Relaxed structures from a DFT study of Os on Ir's site at the 1/2⟨110⟩ edge dislocation in Ir (Fm-3m)

They can include metastable forms and reference structures, such as a clean host or a free molecule. Learned potentials proposed many of the starting structures, and made any amorphous part.

The defect in the dipole's cell (Ir743Os), relaxed in PBEsol with the first 506 atoms held:
744
Lattice="42.242 0 0 0.0701 26.5451 2.3458 0 0 9.383" pbc="T T T"
Ir 19.674 1.133 0.743
Ir 2.668 1.22 0.73
Ir 16.853 1.278 0.72
Ir 5.489 1.352 0.706
Ir 8.315 1.439 0.677
Ir 11.181 1.449 0.669
Ir 14.026 1.4 0.69
Ir 28.224 7.383 0.734
Ir 30.926 7.353 0.733
Ir 33.63 7.372 0.733
Ir 36.332 7.435 0.734
Ir 25.526 7.457 0.736
Ir 39.026 7.532 0.736
Ir 22.84 7.565 0.741
Ir 41.702 7.654 0.747
Ir 42.103 1.085 0.75
Ir 20.177 7.7 0.76
Ir 2.107 7.796 0.775
Ir 17.555 7.863 0.803
Ir 4.707 7.96 0.83
Ir 7.276 8.044 0.896
Ir 9.841 8.022 0.949
Ir 12.414 8.031 0.931
Ir 14.977 8.009 0.867
Ir 6.8 3.602 1.431
Ir 9.733 3.622 1.377
Ir 12.665 3.618 1.392
Ir 23.969 3.109 1.533
Ir 37.836 3.08 1.538
Ir 21.181 3.238 1.515
Ir 40.616 3.198 1.523
Ir 1.162 3.329 1.503
Ir 18.383 3.382 1.49
Ir 3.962 3.468 1.474
Ir 15.565 3.534 1.456
Ir 26.924 9.634 1.507
Ir 29.598 9.582 1.502
Ir 32.273 9.576 1.502
Ir 34.949 9.616 1.505
Ir 24.257 9.728 1.515
Ir 37.622 9.698 1.511
Ir 40.283 9.813 1.522
Ir 0.686 9.95 1.541
Ir 21.604 9.854 1.529
Ir 18.97 10.005 1.554
Ir 3.313 10.1 1.57
Ir 5.931 10.223 1.606
Ir 13.737 10.248 1.623
Ir 16.351 10.158 1.589
Ir 8.541 10.271 1.633
Ir 11.137 10.272 1.638
Ir 0.492 16.664 1.564
Ir 19.172 16.71 1.567
Ir 3.149 16.787 1.577
Ir 16.514 16.827 1.579
Ir 5.818 16.881 1.584
Ir 8.494 16.936 1.588
Ir 11.169 16.945 1.59
Ir 13.844 16.908 1.586
Ir 8.284 5.759 2.011
Ir 11.192 5.761 1.983
Ir 14.15 5.728 2.069
Ir 17.116 5.632 2.23
Ir 5.264 5.703 2.182
Ir 30.916 5.138 2.314
Ir 25.435 5.249 2.306
Ir 28.178 5.171 2.312
Ir 33.652 5.159 2.313
Ir 36.393 5.227 2.308
Ir 39.138 5.327 2.3
Ir 22.684 5.359 2.296
Ir 41.892 5.447 2.288
Ir 19.923 5.49 2.277
Ir 2.424 5.579 2.26
Ir 22.99 12.017 2.301
Ir 38.904 11.98 2.296
Ir 41.544 12.115 2.315
Ir 20.355 12.164 2.323
Ir 1.937 12.261 2.339
Ir 21.048 25.434 2.341
Ir 40.864 25.39 2.347
Ir 1.424 25.523 2.329
Ir 4.221 25.648 2.309
Ir 18.241 25.573 2.321
Ir 7.017 25.749 2.291
Ir 15.44 25.696 2.301
Ir 9.823 25.798 2.282
Ir 12.638 25.779 2.285
Ir 17.726 12.317 2.352
Ir 4.569 12.395 2.368
Ir 15.094 12.433 2.383
Ir 7.204 12.476 2.398
Ir 9.835 12.503 2.415
Ir 12.462 12.49 2.409
Ir 1.739 18.95 2.353
Ir 17.926 18.993 2.353
Ir 4.428 19.056 2.357
Ir 7.128 19.131 2.358
Ir 15.235 19.091 2.356
Ir 9.832 19.166 2.358
Ir 12.534 19.152 2.358
Ir 6.901 1.404 3.036
Ir 12.611 1.437 3.022
Ir 9.741 1.451 3.015
Ir 40.702 1.019 3.105
Ir 21.08 1.062 3.099
Ir 1.263 1.153 3.086
Ir 18.266 1.205 3.077
Ir 4.078 1.289 3.065
Ir 15.44 1.345 3.052
Ir 26.874 7.415 3.08
Ir 29.575 7.362 3.079
Ir 32.278 7.357 3.079
Ir 34.981 7.399 3.079
Ir 24.181 7.507 3.083
Ir 37.68 7.48 3.08
Ir 21.505 7.63 3.094
Ir 40.367 7.59 3.086
Ir 0.788 7.722 3.104
Ir 18.86 7.777 3.123
Ir 3.413 7.877 3.145
Ir 21.742 14.33 3.109
Ir 40.161 14.284 3.102
Ir 0.554 14.429 3.126
Ir 19.109 14.479 3.132
Ir 3.196 14.561 3.144
Ir 16.465 14.604 3.149
Ir 0.226 21.094 3.146
Ir 19.435 21.139 3.143
Ir 2.979 21.211 3.135
Ir 5.723 21.307 3.128
Ir 13.938 21.339 3.125
Ir 16.682 21.254 3.132
Ir 8.463 21.368 3.123
Ir 11.2 21.38 3.123
Ir 16.264 7.949 3.179
Ir 5.994 8.019 3.209
Ir 13.695 8.034 3.247
Ir 5.849 14.661 3.157
Ir 8.505 14.715 3.168
Ir 11.159 14.723 3.171
Ir 13.813 14.687 3.163
Ir 8.557 8.041 3.273
Ir 11.129 8.018 3.297
Ir 8.262 3.624 3.741
Ir 11.193 3.619 3.722
Ir 19.783 3.308 3.849
Ir 2.56 3.398 3.836
Ir 5.374 3.54 3.803
Ir 16.979 3.456 3.82
Ir 14.134 3.597 3.773
Ir 28.261 9.602 3.85
Ir 30.936 9.573 3.847
Ir 33.611 9.59 3.849
Ir 39.225 3.137 3.877
Ir 22.576 3.172 3.871
Ir 42.009 3.262 3.859
Ir 25.59 9.676 3.856
Ir 36.286 9.652 3.853
Ir 22.928 9.787 3.867
Ir 38.954 9.752 3.861
Ir 20.285 9.927 3.886
Ir 41.608 9.879 3.876
Ir 2.001 10.024 3.9
Ir 17.659 10.085 3.916
Ir 4.623 10.17 3.934
Ir 20.495 16.641 3.904
Ir 41.413 16.594 3.9
Ir 1.818 16.728 3.917
Ir 4.482 16.838 3.927
Ir 17.845 16.773 3.92
Ir 7.156 16.914 3.933
Ir 9.832 16.946 3.935
Ir 12.507 16.933 3.934
Ir 15.18 16.873 3.929
Ir 1.507 23.342 3.911
Ir 18.154 23.39 3.906
Ir 4.286 23.459 3.897
Ir 7.058 23.548 3.886
Ir 15.374 23.501 3.892
Ir 9.83 23.593 3.882
Ir 12.601 23.575 3.884
Ir 15.043 10.213 3.953
Ir 7.238 10.257 3.968
Ir 9.84 10.274 3.984
Ir 12.435 10.265 3.979
Ir 9.744 5.763 4.33
Ir 6.777 5.737 4.43
Ir 12.648 5.752 4.35
Ir 15.676 5.691 4.517
Ir 24.061 5.301 4.647
Ir 37.765 5.274 4.65
Ir 21.305 5.423 4.634
Ir 40.514 5.385 4.641
Ir 1.031 5.513 4.623
Ir 3.833 5.646 4.58
Ir 18.526 5.561 4.604
Ir 37.58 11.921 4.634
Ir 24.311 11.953 4.638
Ir 5.619 25.703 4.646
Ir 14.04 25.745 4.637
Ir 8.418 25.781 4.63
Ir 11.232 25.798 4.628
Ir 29.547 5.148 4.66
Ir 32.284 5.142 4.66
Ir 26.807 5.205 4.655
Ir 35.022 5.188 4.657
Ir 40.225 12.045 4.651
Ir 21.671 12.089 4.657
Ir 0.62 12.187 4.672
Ir 19.04 12.241 4.683
Ir 3.253 12.332 4.699
Ir 5.886 12.443 4.729
Ir 16.41 12.382 4.713
Ir 13.778 12.468 4.744
Ir 0.401 18.888 4.692
Ir 19.265 18.933 4.693
Ir 3.081 19.006 4.701
Ir 16.582 19.046 4.701
Ir 5.777 19.098 4.703
Ir 13.885 19.127 4.703
Ir 8.48 19.154 4.704
Ir 11.183 19.165 4.704
Ir 19.644 25.504 4.677
Ir 42.266 25.457 4.684
Ir 2.823 25.587 4.665
Ir 16.84 25.638 4.656
Ir 8.52 12.495 4.755
Ir 11.148 12.501 4.761
Ir 19.675 1.132 5.434
Ir 42.103 1.085 5.442
Ir 2.668 1.22 5.422
Ir 16.853 1.279 5.411
Ir 5.489 1.353 5.398
Ir 8.315 1.439 5.369
Ir 11.181 1.449 5.36
Ir 14.027 1.4 5.381
Ir 28.224 7.383 5.425
Ir 30.926 7.353 5.424
Ir 33.63 7.372 5.425
Ir 36.332 7.435 5.425
Ir 25.526 7.457 5.427
Ir 39.026 7.532 5.428
Ir 22.84 7.565 5.433
Ir 41.702 7.653 5.439
Ir 20.177 7.7 5.451
Ir 2.107 7.796 5.467
Ir 17.555 7.863 5.494
Ir 4.706 7.96 5.521
Ir 20.427 14.406 5.467
Ir 41.478 14.357 5.46
Ir 1.874 14.498 5.481
Ir 17.789 14.546 5.487
Ir 4.521 14.617 5.497
Ir 7.177 14.694 5.509
Ir 9.832 14.725 5.517
Ir 12.485 14.711 5.514
Ir 15.139 14.652 5.502
Ir 1.604 21.155 5.486
Ir 18.057 21.2 5.483
Ir 4.352 21.263 5.477
Ir 7.094 21.343 5.471
Ir 15.309 21.3 5.474
Ir 9.832 21.38 5.468
Ir 12.568 21.366 5.469
Ir 7.276 8.044 5.588
Ir 9.841 8.022 5.641
Ir 12.414 8.031 5.622
Ir 14.977 8.009 5.559
Ir 15.564 3.534 6.148
Ir 6.8 3.602 6.122
Ir 9.733 3.622 6.068
Ir 12.665 3.618 6.084
Ir 23.969 3.109 6.225
Ir 37.836 3.08 6.229
Ir 21.181 3.238 6.207
Ir 40.616 3.198 6.214
Ir 1.162 3.329 6.194
Ir 18.384 3.381 6.181
Ir 3.962 3.468 6.166
Ir 26.924 9.634 6.198
Ir 29.598 9.582 6.194
Ir 32.273 9.576 6.193
Ir 34.949 9.616 6.197
Ir 24.257 9.728 6.206
Ir 37.622 9.698 6.203
Ir 40.283 9.813 6.213
Ir 0.686 9.95 6.232
Ir 21.604 9.854 6.221
Ir 18.97 10.005 6.245
Ir 2.897 23.403 6.249
Ir 16.763 23.449 6.244
Ir 5.673 23.508 6.236
Ir 13.988 23.544 6.232
Ir 8.444 23.577 6.229
Ir 11.215 23.592 6.228
Ir 3.313 10.1 6.262
Ir 5.931 10.223 6.298
Ir 13.737 10.248 6.314
Ir 16.351 10.158 6.28
Ir 8.541 10.271 6.324
Ir 11.137 10.272 6.33
Ir 0.492 16.664 6.256
Ir 19.172 16.71 6.259
Ir 3.149 16.787 6.269
Ir 16.514 16.827 6.271
Ir 5.818 16.881 6.276
Ir 8.494 16.936 6.28
Ir 11.169 16.945 6.281
Ir 13.844 16.908 6.277
Ir 0.115 23.28 6.266
Ir 19.548 23.326 6.261
Ir 8.284 5.759 6.702
Ir 11.192 5.761 6.675
Ir 14.15 5.728 6.76
Ir 17.116 5.632 6.922
Ir 5.264 5.703 6.873
Ir 30.916 5.138 7.006
Ir 25.435 5.249 6.998
Ir 28.178 5.17 7.004
Ir 33.652 5.159 7.005
Ir 36.393 5.227 7
Ir 39.138 5.327 6.992
Ir 22.684 5.359 6.987
Ir 41.892 5.447 6.98
Ir 19.923 5.49 6.968
Ir 2.424 5.579 6.952
Ir 22.99 12.017 6.993
Ir 38.904 11.98 6.988
Ir 41.544 12.115 7.006
Ir 20.355 12.164 7.015
Ir 1.936 12.261 7.031
Ir 17.726 12.317 7.043
Ir 1.739 18.95 7.044
Ir 17.926 18.993 7.044
Ir 4.428 19.056 7.048
Ir 7.128 19.131 7.049
Ir 15.235 19.091 7.048
Ir 9.832 19.166 7.05
Ir 12.534 19.152 7.049
Ir 21.048 25.434 7.033
Ir 40.864 25.39 7.039
Ir 1.424 25.523 7.02
Ir 4.221 25.648 7.001
Ir 18.241 25.573 7.013
Ir 7.017 25.749 6.983
Ir 15.441 25.696 6.992
Ir 9.823 25.798 6.973
Ir 12.638 25.779 6.977
Ir 4.569 12.395 7.059
Ir 15.094 12.433 7.075
Ir 7.204 12.476 7.089
Ir 9.835 12.503 7.106
Ir 12.462 12.49 7.101
Ir 15.44 1.345 7.743
Ir 6.901 1.405 7.728
Ir 12.611 1.437 7.714
Ir 9.741 1.451 7.706
Ir 40.702 1.019 7.797
Ir 21.08 1.062 7.791
Ir 1.264 1.153 7.778
Ir 18.266 1.205 7.769
Ir 4.078 1.289 7.756
Ir 26.874 7.415 7.772
Ir 29.575 7.362 7.77
Ir 32.278 7.357 7.77
Ir 34.981 7.399 7.771
Ir 24.181 7.507 7.775
Ir 37.68 7.48 7.772
Ir 21.505 7.63 7.786
Ir 40.367 7.59 7.777
Ir 0.788 7.722 7.796
Ir 18.86 7.777 7.815
Ir 3.413 7.877 7.837
Ir 21.742 14.33 7.801
Ir 40.161 14.284 7.794
Ir 0.554 14.429 7.817
Ir 19.109 14.479 7.824
Ir 3.196 14.561 7.835
Ir 16.465 14.604 7.841
Ir 5.849 14.661 7.849
Ir 0.226 21.094 7.838
Ir 19.435 21.139 7.835
Ir 2.979 21.211 7.827
Ir 5.723 21.307 7.819
Ir 13.938 21.339 7.817
Ir 16.682 21.254 7.824
Ir 8.463 21.368 7.815
Ir 11.2 21.38 7.814
Ir 16.264 7.949 7.87
Ir 5.994 8.019 7.9
Ir 13.695 8.034 7.938
Ir 8.505 14.715 7.86
Ir 11.159 14.723 7.863
Ir 13.813 14.687 7.855
Ir 8.558 8.041 7.964
Ir 11.129 8.018 7.988
Ir 8.262 3.625 8.433
Ir 11.194 3.619 8.413
Ir 19.783 3.308 8.541
Ir 2.56 3.398 8.527
Ir 5.374 3.54 8.494
Ir 16.979 3.456 8.511
Ir 14.134 3.597 8.465
Ir 28.261 9.602 8.542
Ir 30.935 9.573 8.539
Ir 33.611 9.59 8.54
Ir 25.59 9.676 8.547
Ir 36.286 9.652 8.545
Ir 39.225 3.137 8.568
Ir 22.576 3.172 8.562
Ir 42.009 3.262 8.551
Ir 22.928 9.787 8.558
Ir 38.954 9.752 8.553
Ir 20.285 9.927 8.577
Ir 41.608 9.879 8.567
Ir 2.001 10.024 8.591
Ir 17.659 10.085 8.608
Ir 4.623 10.17 8.625
Ir 15.043 10.213 8.644
Ir 20.495 16.641 8.596
Ir 41.413 16.594 8.592
Ir 1.818 16.728 8.609
Ir 4.482 16.838 8.619
Ir 17.845 16.773 8.612
Ir 7.156 16.914 8.624
Ir 9.832 16.946 8.627
Ir 12.507 16.933 8.625
Ir 15.18 16.873 8.62
Ir 1.507 23.342 8.603
Ir 18.154 23.39 8.598
Ir 4.286 23.459 8.588
Ir 7.058 23.548 8.577
Ir 15.374 23.501 8.583
Ir 9.83 23.593 8.574
Ir 12.601 23.575 8.575
Ir 7.238 10.257 8.659
Ir 9.84 10.274 8.675
Ir 12.435 10.265 8.671
Ir 9.744 5.764 9.022
Ir 12.648 5.752 9.041
Ir 6.776 5.737 9.122
Ir 15.676 5.691 9.209
Ir 26.807 5.205 9.347
Ir 35.022 5.188 9.348
Ir 24.061 5.301 9.339
Ir 37.765 5.274 9.342
Ir 21.305 5.423 9.326
Ir 40.515 5.385 9.332
Ir 1.031 5.513 9.315
Ir 3.833 5.646 9.271
Ir 18.526 5.561 9.295
Ir 37.58 11.921 9.326
Ir 24.311 11.953 9.33
Ir 40.225 12.045 9.342
Ir 21.671 12.089 9.349
Ir 16.84 25.638 9.348
Ir 5.619 25.703 9.337
Ir 14.04 25.745 9.329
Ir 8.418 25.781 9.322
Ir 11.232 25.798 9.319
Ir 29.547 5.148 9.351
Ir 32.284 5.142 9.352
Ir 0.62 12.187 9.363
Ir 19.04 12.241 9.374
Ir 3.253 12.332 9.39
Ir 5.886 12.443 9.421
Ir 16.41 12.382 9.404
Ir 8.52 12.495 9.446
Ir 13.777 12.468 9.436
Ir 0.401 18.888 9.384
Ir 19.265 18.933 9.385
Ir 3.081 19.006 9.393
Ir 16.582 19.046 9.392
Ir 5.777 19.098 9.395
Ir 13.885 19.127 9.395
Ir 8.48 19.154 9.395
Ir 11.183 19.165 9.395
Ir 19.644 25.504 9.369
Ir 42.266 25.457 9.375
Ir 2.823 25.587 9.356
Ir 11.148 12.501 9.452
Ir 20.427 14.406 10.159
Ir 41.478 14.357 10.152
Ir 1.874 14.498 10.172
Ir 17.789 14.546 10.179
Ir 4.521 14.617 10.188
Ir 7.177 14.694 10.201
Ir 9.832 14.725 10.209
Ir 12.485 14.711 10.206
Ir 15.139 14.652 10.194
Ir 1.604 21.155 10.178
Ir 18.057 21.2 10.175
Ir 4.352 21.263 10.168
Ir 7.094 21.343 10.162
Ir 15.309 21.3 10.166
Ir 9.832 21.38 10.16
Ir 12.568 21.366 10.161
Ir 2.897 23.403 10.941
Ir 16.763 23.449 10.936
Ir 5.673 23.508 10.928
Ir 13.988 23.544 10.924
Ir 8.444 23.577 10.92
Ir 11.215 23.592 10.92
Ir 0.115 23.28 10.957
Ir 19.548 23.326 10.952
Ir 30.897 0.723 0.813
Ir 33.709 0.748 0.805
Ir 28.086 0.761 0.803
Ir 36.506 0.833 0.789
Ir 25.286 0.86 0.785
Ir 22.484 0.992 0.764
Ir 39.302 0.954 0.769
Ir 26.747 3.003 1.547
Ir 32.251 16.249 1.454
Ir 27.051 16.293 1.477
Ir 29.658 16.254 1.456
Ir 34.857 16.272 1.472
Ir 24.435 16.408 1.513
Ir 37.473 16.372 1.508
Ir 40.096 16.521 1.541
Ir 21.812 16.566 1.546
Ir 29.519 2.938 1.556
Ir 32.292 2.931 1.556
Ir 35.063 2.984 1.55
Ir 30.958 18.537 2.115
Ir 25.822 18.547 2.244
Ir 28.385 18.482 2.17
Ir 33.533 18.473 2.164
Ir 36.096 18.518 2.237
Ir 28.29 11.825 2.271
Ir 30.942 11.796 2.265
Ir 33.596 11.812 2.27
Ir 25.636 11.899 2.285
Ir 36.253 11.874 2.282
Ir 23.234 18.715 2.305
Ir 38.68 18.673 2.3
Ir 41.313 18.821 2.336
Ir 20.596 18.866 2.338
Ir 26.692 25.15 2.392
Ir 29.525 25.078 2.422
Ir 32.395 25.073 2.424
Ir 35.228 25.128 2.397
Ir 23.866 25.288 2.365
Ir 38.051 25.252 2.37
Ir 29.636 14.029 3.025
Ir 32.261 14.023 3.023
Ir 27.004 14.074 3.047
Ir 34.894 14.055 3.043
Ir 26.684 0.805 3.142
Ir 35.11 0.785 3.145
Ir 23.885 0.923 3.119
Ir 37.904 0.89 3.124
Ir 37.529 14.145 3.073
Ir 24.371 14.179 3.079
Ir 29.487 0.735 3.156
Ir 32.308 0.728 3.157
Ir 36.904 20.828 3.226
Ir 24.994 20.86 3.215
Ir 22.196 21.006 3.166
Ir 39.706 20.964 3.17
Ir 28.087 20.775 3.425
Ir 33.807 20.761 3.432
Os 30.951 20.753 3.459
Ir 25.744 16.341 3.84
Ir 28.359 16.269 3.807
Ir 30.954 16.256 3.799
Ir 33.55 16.257 3.805
Ir 36.164 16.313 3.835
Ir 30.906 2.925 3.903
Ir 25.361 3.049 3.886
Ir 28.132 2.965 3.899
Ir 33.679 2.953 3.901
Ir 36.447 3.025 3.89
Ir 38.783 16.445 3.871
Ir 23.126 16.487 3.877
Ir 40.962 23.214 3.93
Ir 20.944 23.259 3.925
Ir 26.575 22.946 3.988
Ir 35.333 22.922 3.995
Ir 23.741 23.113 3.953
Ir 38.167 23.075 3.958
Ir 29.539 22.901 4.061
Ir 32.366 22.897 4.063
Ir 29.671 18.528 4.48
Ir 32.247 18.526 4.476
Ir 34.812 18.479 4.545
Ir 29.616 11.804 4.612
Ir 32.269 11.798 4.611
Ir 34.925 11.836 4.621
Ir 26.962 11.855 4.623
Ir 27.107 18.496 4.552
Ir 24.534 18.626 4.623
Ir 37.383 18.586 4.616
Ir 39.991 18.749 4.668
Ir 21.921 18.794 4.671
Ir 25.281 25.212 4.721
Ir 36.638 25.182 4.726
Ir 39.461 25.323 4.704
Ir 22.453 25.363 4.698
Ir 28.096 25.108 4.753
Ir 30.959 25.085 4.782
Ir 33.826 25.094 4.756
Ir 28.321 14.044 5.379
Ir 30.949 14.021 5.366
Ir 33.577 14.032 5.376
Ir 25.688 14.119 5.409
Ir 36.211 14.091 5.403
Ir 38.845 14.211 5.434
Ir 23.057 14.252 5.44
Ir 30.897 0.721 5.502
Ir 33.711 0.75 5.5
Ir 28.084 0.763 5.497
Ir 36.507 0.833 5.481
Ir 25.285 0.86 5.477
Ir 22.484 0.991 5.455
Ir 39.303 0.954 5.461
Ir 23.603 20.935 5.535
Ir 38.296 20.897 5.542
Ir 41.09 21.03 5.501
Ir 20.814 21.075 5.497
Ir 26.475 20.81 5.633
Ir 35.401 20.789 5.655
Ir 29.538 20.775 5.795
Ir 32.366 20.768 5.798
Ir 32.251 16.249 6.145
Ir 29.657 16.255 6.146
Ir 29.52 2.938 6.247
Ir 32.292 2.931 6.247
Ir 26.746 3.003 6.24
Ir 35.064 2.985 6.243
Ir 27.052 16.294 6.167
Ir 34.856 16.274 6.162
Ir 24.436 16.408 6.205
Ir 37.473 16.371 6.199
Ir 40.096 16.521 6.233
Ir 21.812 16.566 6.238
Ir 25.154 23.036 6.315
Ir 36.753 23.002 6.32
Ir 39.565 23.145 6.289
Ir 22.343 23.187 6.284
Ir 28.012 22.904 6.364
Ir 30.955 22.921 6.433
Ir 33.889 22.894 6.372
Ir 30.959 18.497 6.824
Ir 25.823 18.545 6.936
Ir 28.389 18.494 6.858
Ir 33.53 18.485 6.852
Ir 36.095 18.516 6.929
Ir 28.289 11.823 6.962
Ir 30.942 11.796 6.955
Ir 33.597 11.811 6.961
Ir 25.635 11.898 6.976
Ir 36.253 11.873 6.973
Ir 23.234 18.714 6.996
Ir 38.681 18.671 6.991
Ir 41.313 18.822 7.028
Ir 20.597 18.867 7.03
Ir 29.513 25.079 7.113
Ir 32.407 25.075 7.115
Ir 35.227 25.128 7.09
Ir 26.694 25.151 7.085
Ir 23.865 25.289 7.055
Ir 38.051 25.253 7.06
Ir 29.635 14.026 7.716
Ir 32.262 14.02 7.715
Ir 27.004 14.074 7.737
Ir 34.894 14.055 7.733
Ir 29.49 0.734 7.848
Ir 32.305 0.727 7.849
Ir 26.685 0.804 7.833
Ir 35.109 0.784 7.836
Ir 23.885 0.924 7.812
Ir 37.904 0.892 7.817
Ir 37.529 14.144 7.765
Ir 24.372 14.179 7.77
Ir 36.869 20.834 7.929
Ir 25.027 20.865 7.916
Ir 22.199 21.005 7.856
Ir 39.702 20.963 7.861
Ir 28.009 20.78 8.093
Ir 30.95 20.758 8.148
Ir 33.881 20.766 8.103
Ir 30.954 16.248 8.489
Ir 25.744 16.34 8.531
Ir 28.356 16.267 8.499
Ir 33.552 16.255 8.496
Ir 36.164 16.312 8.526
Ir 30.906 2.927 8.593
Ir 28.133 2.964 8.59
Ir 33.678 2.952 8.592
Ir 36.449 3.027 8.582
Ir 25.359 3.051 8.579
Ir 38.783 16.445 8.563
Ir 23.126 16.487 8.568
Ir 23.745 23.111 8.644
Ir 38.164 23.073 8.649
Ir 40.962 23.214 8.622
Ir 20.944 23.258 8.617
Ir 35.332 22.935 8.692
Ir 26.576 22.959 8.685
Ir 29.487 22.899 8.752
Ir 32.417 22.895 8.755
Ir 27.107 18.499 9.245
Ir 29.67 18.498 9.176
Ir 32.248 18.496 9.172
Ir 34.812 18.481 9.238
Ir 29.616 11.805 9.303
Ir 32.269 11.799 9.302
Ir 34.924 11.837 9.313
Ir 26.962 11.856 9.315
Ir 24.534 18.624 9.313
Ir 37.384 18.585 9.307
Ir 21.922 18.795 9.363
Ir 39.991 18.75 9.359
Ir 25.278 25.216 9.414
Ir 36.641 25.186 9.419
Ir 39.458 25.322 9.395
Ir 22.456 25.362 9.389
Ir 28.107 25.102 9.451
Ir 30.959 25.077 9.456
Ir 33.814 25.088 9.454
Ir 28.32 14.044 10.07
Ir 30.949 14.02 10.059
Ir 33.577 14.032 10.067
Ir 25.687 14.118 10.1
Ir 36.212 14.091 10.095
Ir 38.845 14.211 10.125
Ir 23.057 14.252 10.132
Ir 23.602 20.933 10.221
Ir 38.298 20.895 10.227
Ir 41.09 21.03 10.192
Ir 20.814 21.075 10.188
Ir 26.5 20.811 10.353
Ir 35.378 20.79 10.375
Ir 29.521 20.758 10.489
Ir 32.382 20.753 10.492
Ir 25.154 23.033 11.008
Ir 36.754 23 11.013
Ir 39.565 23.145 10.979
Ir 22.344 23.186 10.974
Ir 28.019 22.906 11.069
Ir 30.955 22.894 11.114
Ir 33.882 22.896 11.076
